Relaxed crystal structures

Cs3Sm7Te12 (Pmn21), relaxed in HSEsol:
{"group": "Pmn2_1", "cell": {"a": 4.461, "b": 13.596, "c": 28.387}, "sites": [["Cs", "2a", 0, 0.0295, 0], ["Cs", "2a", 0, 0.303, 0.3489], ["Cs", "2a", 0, 0.465, 0.7409], ["Sm", "2a", 0, 0.1625, 0.6613], ["Sm", "2a", 0, 0.2551, 0.8731], ["Sm", "2a", 0, 0.3366, 0.0859], ["Sm", "2a", 0, 0.5325, 0.4595], ["Sm", "2a", 0, 0.6702, 0.0562], ["Sm", "2a", 0, 0.8333, 0.6908], ["Sm", "2a", 0, 0.9623, 0.2895], ["Te", "2a", 0, 0.0008, 0.1769], ["Te", "2a", 0, 0.1753, 0.5528], ["Te", "2a", 0, 0.1915, 0.7693], ["Te", "2a", 0, 0.3123, 0.9778], ["Te", "2a", 0, 0.3229, 0.1961], ["Te", "2a", 0, 0.4981, 0.5714], ["Te", "2a", 0, 0.5868, 0.354], ["Te", "2a", 0, 0.6247, 0.9505], ["Te", "2a", 0, 0.6844, 0.1635], ["Te", "2a", 0, 0.8168, 0.5834], ["Te", "2a", 0, 0.8816, 0.7966], ["Te", "2a", 0, 0.8989, 0.3924]]}

CsTaTe3 (P63mc), relaxed in HSEsol:
{"group": "P6_3mc", "cell": {"a": 8.079, "c": 6.262}, "sites": [["Cs", "2b", "1/3", "2/3", 0.75], ["Ta", "2a", 0, 0, 0.0202], ["Te", "6c", 0.1629, 0.8371, 0.2533]]}

CsAg5Te3 (P42/mnm), relaxed in HSEsol:
{"group": "P4_2/mnm", "cell": {"a": 14.575, "c": 4.54}, "sites": [["Cs", "4f", 0.1114, 0.1114, 0], ["Te", "4f", 0.3993, 0.3993, 0], ["Te", "8i", 0.616, 0.173, 0], ["Ag", "4g", 0.821, 0.179, 0], ["Ag", "8i", 0.4178, 0.212, 0], ["Ag", "8i", 0.3957, 0.0166, 0]]}

CsPaTe3 (Pm-3m), relaxed in HSEsol:
{"group": "Pm-3m", "cell": {"a": 5.854}, "sites": [["Cs", "1a", 0, 0, 0], ["Pa", "1b", 0.5, 0.5, 0.5], ["Te", "3c", 0, 0.5, 0.5]]}

CsPaTe3 (P63/mmc), no spin, relaxed in HSEsol:
{"group": "P6_3/mmc", "cell": {"a": 8.063, "c": 7.399}, "sites": [["Cs", "2c", "1/3", "2/3", 0.25], ["Pa", "2a", 0, 0, 0], ["Te", "6h", 0.8328, 0.6656, 0.25]]}

Cs2Cd5Te6 (P-4m2), relaxed in HSEsol:
{"group": "P-4m2", "cell": {"a": 7.909, "c": 7.868}, "sites": [["Cs", "2g", 0, 0.5, 0.2229], ["Cd", "1d", 0, 0, 0.5], ["Cd", "4k", 0.2364, 0.5, 0.7417], ["Te", "4j", 0.2398, 0, 0.2355], ["Te", "1b", 0.5, 0.5, 0], ["Te", "1c", 0.5, 0.5, 0.5]]}

CsNa5Te3 (P42/mnm), relaxed in HSEsol:
{"group": "P4_2/mnm", "cell": {"a": 16.145, "c": 5.102}, "sites": [["Cs", "4f", 0.091, 0.091, 0], ["Te", "4f", 0.4015, 0.4015, 0], ["Te", "8i", 0.6237, 0.1499, 0], ["Na", "4g", 0.8198, 0.1802, 0], ["Na", "8i", 0.4343, 0.2222, 0], ["Na", "8i", 0.3805, 0.0335, 0]]}

CsLi5Te3 (P42/mnm), no spin, relaxed in HSEsol:
{"group": "P4_2/mnm", "cell": {"a": 14.568, "c": 4.562}, "sites": [["Cs", "4f", 0.1066, 0.1066, 0], ["Te", "4f", 0.3894, 0.3894, 0], ["Te", "8i", 0.6147, 0.156, 0], ["Li", "4g", 0.8158, 0.1842, 0], ["Li", "8i", 0.4228, 0.2127, 0], ["Li", "8i", 0.3833, 0.026, 0]]}

CsRb5Te3 (Pnma), relaxed in HSEsol:
{"group": "Pnma", "cell": {"a": 18.518, "b": 5.574, "c": 16.897}, "sites": [["Cs", "4c", 0.2303, 0.75, 0.625], ["Rb", "4c", 0.2148, 0.75, 0.8918], ["Rb", "4c", 0.1604, 0.75, 0.2835], ["Rb", "4c", 0.9296, 0.75, 0.0375], ["Rb", "4c", -0.0298, 0.75, 0.41], ["Rb", "4c", 1.002, 0.75, 0.7928], ["Te", "4c", 0.1192, 0.75, 0.0797], ["Te", "4c", 0.094, 0.25, 0.3908], ["Te", "4c", 0.1446, 0.25, 0.7681]]}

Cs5K19Te12 (P-62m), relaxed in HSEsol:
{"group": "P-62m", "cell": {"a": 18.325, "c": 5.365}, "sites": [["Cs", "2c", "1/3", "2/3", 0], ["Cs", "3g", 0.8156, 0, 0.5], ["K", "1a", 0, 0, 0], ["K", "3f", 0.4473, 0, 0], ["K", "3g", 0.2846, 0, 0.5], ["K", "6j", 0.3745, 0.1784, 0], ["K", "6k", 0.4812, 0.3544, 0.5], ["Te", "3f", 0.176, 0, 0], ["Te", "3f", 0.6418, 0, 0], ["Te", "6k", 0.4852, 0.1665, 0.5]]}

CsRb5Te3 (Pnma), relaxed in PBEsol:
{"group": "Pnma", "cell": {"a": 18.498, "b": 5.565, "c": 16.894}, "sites": [["Cs", "4c", 0.23, 0.75, 0.6247], ["Rb", "4c", 0.2148, 0.75, 0.8919], ["Rb", "4c", 0.1604, 0.75, 0.2836], ["Rb", "4c", 0.9296, 0.75, 0.0375], ["Rb", "4c", 0.9701, 0.75, 0.4098], ["Rb", "4c", 0.0017, 0.75, 0.7928], ["Te", "4c", 0.1194, 0.75, 0.08], ["Te", "4c", 0.094, 0.25, 0.3911], ["Te", "4c", 0.1446, 0.25, 0.7679]]}

Cs5Rb19Te12 (P-62m), relaxed in PBEsol:
{"group": "P-62m", "cell": {"a": 19.034, "c": 5.489}, "sites": [["Cs", "2c", "1/3", "2/3", 0], ["Cs", "3g", 0.8166, 0, 0.5], ["Rb", "1a", 0, 0, 0], ["Rb", "3f", 0.4529, 0, 0], ["Rb", "3g", 0.2875, 0, 0.5], ["Rb", "6j", 0.3749, 0.1762, 0], ["Rb", "6k", 0.4775, 0.3497, 0.5], ["Te", "3f", 0.1759, 0, 0], ["Te", "3f", 0.649, 0, 0], ["Te", "6k", 0.49, 0.1667, 0.5]]}

CsRbTe (P-62m), relaxed in PBEsol:
{"group": "P-62m", "cell": {"a": 9.397, "c": 5.534}, "sites": [["Cs", "3g", 0.5822, 0, 0.5], ["Rb", "3f", 0.2553, 0, 0], ["Te", "2c", "1/3", "2/3", 0], ["Te", "1b", 0, 0, 0.5]]}

CsRbTe (P-62m), relaxed in HSEsol:
{"group": "P-62m", "cell": {"a": 9.409, "c": 5.541}, "sites": [["Cs", "3g", 0.5815, 0, 0.5], ["Rb", "3f", 0.2552, 0, 0], ["Te", "2c", "1/3", "2/3", 0], ["Te", "1b", 0, 0, 0.5]]}

CsRb5Te3 (Pnma), relaxed in PBEsol:
{"group": "Pnma", "cell": {"a": 28.275, "b": 5.469, "c": 10.889}, "sites": [["Cs", "4c", 0.1394, 0.75, 0.3738], ["Rb", "4c", 0.1143, 0.75, 0.8719], ["Rb", "4c", 0.0028, 0.75, 0.1265], ["Rb", "4c", -0.0028, 0.75, 0.6241], ["Rb", "4c", 0.2964, 0.75, 0.5666], ["Rb", "4c", 0.2969, 0.75, 0.179], ["Te", "4c", 0.0816, 0.25, 0.118], ["Te", "4c", 0.0803, 0.25, 0.6309], ["Te", "4c", 0.255, 0.25, 0.3728]]}

CsRb5Te3 (Pnma), relaxed in HSEsol:
{"group": "Pnma", "cell": {"a": 28.302, "b": 5.469, "c": 10.903}, "sites": [["Cs", "4c", 0.1395, 0.75, 0.3738], ["Rb", "4c", 0.1142, 0.75, 0.8718], ["Rb", "4c", 0.0028, 0.75, 0.1265], ["Rb", "4c", 0.9971, 0.75, 0.6241], ["Rb", "4c", 0.2965, 0.75, 0.5668], ["Rb", "4c", 0.297, 0.75, 0.1787], ["Te", "4c", 0.0815, 0.25, 0.1176], ["Te", "4c", 0.0801, 0.25, 0.6312], ["Te", "4c", 0.2552, 0.25, 0.3727]]}

CsRb5Te3 (P3m1), relaxed in HSEsol:
{"group": "P3m1", "cell": {"a": 6.01, "c": 14.746}, "sites": [["Cs", "1a", 0, 0, 0.248], ["Rb", "1a", 0, 0, 0.7455], ["Rb", "1c", "2/3", "1/3", 0.5832], ["Rb", "1c", "2/3", "1/3", 0.0801], ["Rb", "1b", "1/3", "2/3", 0.9114], ["Rb", "1b", "1/3", "2/3", 0.4178], ["Te", "1a", 0, 0, 0.993], ["Te", "1c", "2/3", "1/3", 0.3363], ["Te", "1b", "1/3", "2/3", 0.6646]]}

CsRb5Te3 (Pnma), relaxed in HSEsol:
{"group": "Pnma", "cell": {"a": 9.078, "b": 16.604, "c": 10.903}, "sites": [["Cs", "4c", 0.0335, 0.25, 0.8213], ["Rb", "8d", 0.0257, 0.5843, 0.8259], ["Rb", "4c", 0.151, 0.25, 0.4295], ["Rb", "8d", 0.1458, 0.5836, 0.4279], ["Te", "4c", 0.2575, 0.25, 0.1189], ["Te", "8d", 0.2497, 0.5806, 0.1139]]}
